Relaxed structures: Zr3PbO8

One point defect at a time was put into Zr3PbO8: O vacancy (4-fold site); Zr vacancy (8-fold site); Pb interstitial. The perfect cell has 24 atoms. Its lattice was held, and the atoms relaxed.

A neutral O vacancy (4-fold site) in Zr3PbO8 (I-42m), 24-atom cell, relaxed in HSE06:
23
Lattice="-2.5605 2.5605 -5.3076 -2.5605 2.5605 5.3076 5.1211 5.1211 0" pbc="T T T"
O -1.109 4.069 -3.594
O 1.052 6.23 -3.594
Zr 0.067 2.637 -2.563
Zr 2.484 5.054 -2.563
O -1.485 1.485 -1.932
O -3.69 3.69 -1.799
O -1.322 6.443 -1.602
O 1.365 3.756 -1.496
O -1.208 3.794 -1.033
O 1.327 6.329 -1.033
Zr -2.377 2.377 -0.096
Pb -0.083 5.204 -0.065
Zr 2.503 2.618 0.056
Pb -4.817 4.817 0.211
O -1.185 1.185 0.891
O 1.138 3.983 1.113
O -1.244 6.365 1.177
O -1.642 3.684 1.601
O 1.437 6.763 1.601
Zr -0.082 2.632 2.613
Zr 2.489 5.204 2.613
O -1.275 3.855 4.213
O 1.266 6.396 4.213

A neutral O vacancy (4-fold site) in Zr3PbO8 (I-42m), 24-atom cell, relaxed in PBEsol:
23
Lattice="-2.5633 2.5633 -5.286 -2.5633 2.5633 5.286 5.1267 5.1267 0" pbc="T T T"
O -1.112 4.068 -3.594
O 1.059 6.238 -3.594
Zr 0.075 2.64 -2.553
Zr 2.487 5.051 -2.553
O -1.484 1.484 -1.924
O -3.692 3.692 -1.772
O -1.336 6.462 -1.575
O 1.363 3.764 -1.465
O -1.227 3.806 -1.062
O 1.321 6.354 -1.062
Zr -2.379 2.379 -0.105
Pb -0.078 5.205 -0.054
Zr 2.514 2.613 0.049
Pb -4.815 4.815 0.226
O -1.189 1.189 0.911
O 1.154 3.973 1.134
O -1.253 6.379 1.202
O -1.645 3.688 1.578
O 1.438 6.771 1.578
Zr -0.084 2.632 2.605
Zr 2.495 5.211 2.605
O -1.279 3.858 4.181
O 1.269 6.406 4.181

A neutral O vacancy (4-fold site) in Zr3PbO8 (I-42m), 24-atom cell, relaxed in r2SCAN:
23
Lattice="-2.5712 2.5712 -5.3254 -2.5712 2.5712 5.3254 5.1425 5.1425 0" pbc="T T T"
O -1.114 4.079 -3.606
O 1.063 6.257 -3.606
Zr 0.071 2.644 -2.573
Zr 2.498 5.071 -2.573
O -1.491 1.491 -1.943
O -3.714 3.714 -1.809
O -1.333 6.475 -1.605
O 1.36 3.782 -1.496
O -1.235 3.819 -1.046
O 1.323 6.377 -1.046
Zr -2.385 2.385 -0.094
Pb -0.079 5.221 -0.064
Zr 2.517 2.625 0.052
Pb -4.828 4.828 0.215
O -1.186 1.186 0.889
O 1.152 3.99 1.121
O -1.252 6.395 1.186
O -1.644 3.697 1.607
O 1.445 6.787 1.607
Zr -0.074 2.637 2.624
Zr 2.505 5.217 2.624
O -1.285 3.877 4.233
O 1.266 6.427 4.233

A neutral O vacancy (4-fold site) in Zr3PbO8 (I-42m), 24-atom cell, relaxed in r2SCAN+rVV10:
23
Lattice="-2.5662 2.5662 -5.2985 -2.5662 2.5662 5.2985 5.1323 5.1323 0" pbc="T T T"
O -1.109 4.074 -3.597
O 1.058 6.241 -3.597
Zr 0.075 2.637 -2.56
Zr 2.496 5.058 -2.56
O -1.492 1.492 -1.934
O -3.696 3.696 -1.788
O -1.342 6.474 -1.579
O 1.362 3.77 -1.476
O -1.232 3.821 -1.053
O 1.312 6.364 -1.053
Zr -2.387 2.387 -0.101
Pb -0.076 5.208 -0.058
Zr 2.518 2.614 0.049
Pb -4.817 4.817 0.225
O -1.184 1.184 0.89
O 1.149 3.984 1.128
O -1.245 6.378 1.193
O -1.643 3.689 1.588
O 1.443 6.775 1.588
Zr -0.075 2.631 2.611
Zr 2.502 5.207 2.611
O -1.293 3.861 4.204
O 1.272 6.426 4.204

A neutral Zr vacancy (8-fold site) in Zr3PbO8 (I-42m), 24-atom cell, spin-polarized, relaxed in HSE06:
{"group": "Amm2", "cell": {"a": 7.242, "b": 7.242, "c": 10.615}, "sites": [["O", "4c", 0.2534, 0, 0.6051], ["O", "4c", 0.254, 0, 0.8396], ["O", "4c", 0.2665, 0, 0.0985], ["O", "4c", 0.27, 0, 0.342], ["O", "4d", 0, 0.2238, 0.1671], ["O", "4d", 0, 0.2328, 0.8969], ["O", "4e", 0.5, 0.2375, 0.6514], ["O", "4e", 0.5, 0.2416, 0.8969], ["Pb", "2a", 0, 0, 0.022], ["Pb", "2b", 0.5, 0, 0.4888], ["Zr", "2b", 0.5, 0, 0.9925], ["Zr", "8f", 0.2542, 0.2454, 0.2504]]}

A neutral Zr vacancy (8-fold site) in Zr3PbO8 (I-42m), 24-atom cell, spin-polarized, relaxed in PBEsol:
{"group": "Amm2", "cell": {"a": 7.25, "b": 7.25, "c": 10.572}, "sites": [["O", "4c", 0.2504, 0, 0.1008], ["O", "4c", 0.2612, 0, 0.3449], ["O", "4c", 0.2639, 0, 0.8463], ["O", "4c", 0.2763, 0, 0.6228], ["O", "4d", 0, 0.2341, 0.8795], ["O", "4d", 0, 0.2416, 0.1531], ["O", "4e", 0.5, 0.2212, 0.1567], ["O", "4e", 0.5, 0.2409, 0.9003], ["Pb", "2a", 0, 0, 0.0019], ["Pb", "2b", 0.5, 0, 0.4899], ["Zr", "2b", 0.5, 0, 0.0037], ["Zr", "8f", 0.2473, 0.2461, 0.249]]}

A neutral Zr vacancy (8-fold site) in Zr3PbO8 (I-42m), 24-atom cell, spin-polarized, relaxed in r2SCAN:
{"group": "Amm2", "cell": {"a": 7.273, "b": 7.273, "c": 10.651}, "sites": [["O", "4c", 0.2504, 0, 0.8411], ["O", "4c", 0.2576, 0, 0.6084], ["O", "4c", 0.2632, 0, 0.0995], ["O", "4c", 0.2689, 0, 0.3426], ["O", "4d", 0, 0.2275, 0.1636], ["O", "4d", 0, 0.2367, 0.8933], ["O", "4e", 0.5, 0.2388, 0.8977], ["O", "4e", 0.5, 0.2455, 0.6528], ["Pb", "2a", 0, 0, 0.0156], ["Pb", "2b", 0.5, 0, 0.4887], ["Zr", "2b", 0.5, 0, 0.9969], ["Zr", "8f", 0.2518, 0.2456, 0.2502]]}

A neutral Zr vacancy (8-fold site) in Zr3PbO8 (I-42m), 24-atom cell, spin-polarized, relaxed in r2SCAN+rVV10:
{"group": "Amm2", "cell": {"a": 7.258, "b": 7.258, "c": 10.597}, "sites": [["O", "4c", 0.2477, 0, 0.8426], ["O", "4c", 0.2557, 0, 0.6084], ["O", "4c", 0.2635, 0, 0.1006], ["O", "4c", 0.2688, 0, 0.3436], ["O", "4d", 0, 0.2281, 0.1624], ["O", "4d", 0, 0.2393, 0.8935], ["O", "4e", 0.5, 0.2384, 0.8966], ["O", "4e", 0.5, 0.243, 0.6516], ["Pb", "2a", 0, 0, 0.0145], ["Pb", "2b", 0.5, 0, 0.4893], ["Zr", "2b", 0.5, 0, 0.9968], ["Zr", "8f", 0.2514, 0.2456, 0.2502]]}

A neutral Pb interstitial in Zr3PbO8 (I-42m), 24-atom cell, relaxed in HSE06:
25
Lattice="-2.5605 2.5605 -5.3076 -2.5605 2.5605 5.3076 5.1211 5.1211 0" pbc="T T T"
Zr -0.465 5.085 -4.592
O 0.969 6.475 -4.161
O -1.207 3.845 -3.177
Zr -2.763 5.047 -2.324
Zr 2.458 5.353 -2.349
Zr 0.313 2.723 -2.124
O 0.548 5.988 -1.784
O -1.562 1.693 -1.448
O 1.441 8.507 -1.363
O 1.709 3.923 -0.978
O -1.716 4.594 -0.568
Pb -0.355 7.671 -0.221
Pb -0.047 0.309 0.031
O -0.035 2.765 0.044
Pb 0.108 4.906 0.241
Zr -2.325 2.78 0.296
O 1.689 6.114 0.641
O 0.99 8.515 1.252
O -1.275 1.43 1.56
O -1.2 6.416 1.691
O -1.66 3.778 2.042
O 1.026 3.933 1.975
Zr 2.598 5.259 2.4
O 1.466 6.678 3.299
O -0.702 3.997 4.309

A neutral Pb interstitial in Zr3PbO8 (I-42m), 24-atom cell, relaxed in PBEsol:
25
Lattice="-2.5633 2.5633 -5.286 -2.5633 2.5633 5.286 5.1267 5.1267 0" pbc="T T T"
Zr -0.461 5.104 -4.551
O 1.011 6.473 -4.096
O -1.217 3.842 -3.162
Zr -2.77 5.048 -2.319
Zr 2.444 5.39 -2.333
Zr 0.319 2.733 -2.104
O 0.493 5.953 -1.781
O -1.55 1.714 -1.464
O 1.445 8.481 -1.383
O 1.744 3.929 -0.965
O -1.778 4.599 -0.551
Pb -0.385 7.669 -0.243
Pb -0.009 0.288 0.023
O -0.033 2.775 0.047
Zr -2.328 2.775 0.291
Pb 0.082 4.92 0.255
O 1.728 6.112 0.614
O 0.993 8.52 1.237
O -1.259 1.428 1.533
O -1.204 6.424 1.681
O -1.668 3.773 2.047
O 1.025 3.947 1.988
Zr 2.597 5.282 2.379
O 1.471 6.718 3.271
O -0.691 4.018 4.299

A neutral Pb interstitial in Zr3PbO8 (I-42m), 24-atom cell, relaxed in r2SCAN:
25
Lattice="-2.5712 2.5712 -5.3254 -2.5712 2.5712 5.3254 5.1425 5.1425 0" pbc="T T T"
Zr -0.465 5.111 -4.601
O 0.987 6.5 -4.162
O -1.215 3.858 -3.187
Zr 2.465 5.387 -2.354
Zr -2.776 5.067 -2.33
Zr 0.314 2.739 -2.128
O 0.53 5.997 -1.794
O -1.567 1.708 -1.462
O 1.446 8.529 -1.376
O 1.73 3.942 -0.978
O -1.746 4.611 -0.566
Pb -0.369 7.697 -0.233
Pb -0.033 0.303 0.033
O -0.035 2.78 0.046
Pb 0.1 4.931 0.248
Zr -2.337 2.79 0.298
O 1.715 6.136 0.633
O 0.993 8.551 1.25
O -1.271 1.434 1.559
O -1.203 6.441 1.694
O 1.028 3.953 1.992
O -1.673 3.791 2.058
Zr 2.609 5.286 2.404
O 1.475 6.717 3.301
O -0.698 4.019 4.33

A neutral Pb interstitial in Zr3PbO8 (I-42m), 24-atom cell, relaxed in r2SCAN+rVV10:
25
Lattice="-2.5662 2.5662 -5.2985 -2.5662 2.5662 5.2985 5.1323 5.1323 0" pbc="T T T"
Zr -0.456 5.107 -4.573
O 1.008 6.484 -4.114
O -1.216 3.843 -3.177
Zr -2.771 5.054 -2.321
Zr 2.451 5.392 -2.335
Zr 0.319 2.737 -2.113
O 0.489 5.951 -1.783
O -1.557 1.711 -1.459
O 1.445 8.485 -1.383
O 1.746 3.937 -0.96
O -1.765 4.606 -0.553
Pb -0.371 7.684 -0.237
Pb -0.019 0.299 0.035
O -0.033 2.781 0.047
Zr -2.333 2.781 0.295
Pb 0.085 4.923 0.252
O 1.711 6.123 0.614
O 0.992 8.536 1.241
O -1.266 1.427 1.542
O -1.191 6.424 1.683
O -1.67 3.78 2.049
O 1.021 3.951 1.984
Zr 2.593 5.282 2.386
O 1.478 6.725 3.277
O -0.691 4.02 4.306
